Relaxed crystal structures

Mn7Pt9 (I4/mmm), relaxed in r2SCAN:
{"group": "I4/mmm", "cell": {"a": 7.934, "c": 7.521}, "sites": [["Mn", "2a", 0, 0, 0], ["Mn", "4c", 0, 0.5, 0], ["Mn", "8h", 0.2565, 0.2565, 0], ["Pt", "2b", 0, 0, 0.5], ["Pt", "16n", 0, 0.2516, 0.2416]]}

Mn7Ni9 (I4/mmm), relaxed in r2SCAN:
{"group": "I4/mmm", "cell": {"a": 7.271, "c": 7.057}, "sites": [["Mn", "2a", 0, 0, 0], ["Mn", "4c", 0, 0.5, 0], ["Mn", "8h", 0.2546, 0.2546, 0], ["Ni", "2b", 0, 0, 0.5], ["Ni", "16n", 0, 0.2492, 0.2497]]}

Tc7Ni9 (I4/mmm), relaxed in r2SCAN:
{"group": "I4/mmm", "cell": {"a": 7.187, "c": 7.527}, "sites": [["Tc", "2a", 0, 0, 0], ["Tc", "4c", 0, 0.5, 0], ["Tc", "8h", 0.251, 0.251, 0], ["Ni", "2b", 0, 0, 0.5], ["Ni", "16n", 0, 0.249, 0.2514]]}

Re7Ni9 (I4/mmm), relaxed in r2SCAN:
{"group": "I4/mmm", "cell": {"a": 7.244, "c": 7.515}, "sites": [["Re", "2a", 0, 0, 0], ["Re", "4c", 0, 0.5, 0], ["Re", "8h", 0.2525, 0.2525, 0], ["Ni", "2b", 0, 0, 0.5], ["Ni", "16n", 0, 0.2507, 0.2504]]}

ReNi (P4/mmm), relaxed in r2SCAN:
{"group": "P4/mmm", "cell": {"a": 2.573, "c": 3.797}, "sites": [["Re", "1a", 0, 0, 0], ["Ni", "1d", 0.5, 0.5, 0.5]]}

Re3Ni4 (I4/mmm), relaxed in r2SCAN:
{"group": "I4/mmm", "cell": {"a": 2.585, "c": 25.7}, "sites": [["Re", "2a", 0, 0, 0], ["Re", "4e", 0, 0, 0.1475], ["Ni", "4e", 0, 0, 0.2832], ["Ni", "4e", 0, 0, 0.4265]]}

RePd (P4/mmm), relaxed in r2SCAN:
{"group": "P4/mmm", "cell": {"a": 2.667, "c": 4.096}, "sites": [["Re", "1a", 0, 0, 0], ["Pd", "1d", 0.5, 0.5, 0.5]]}
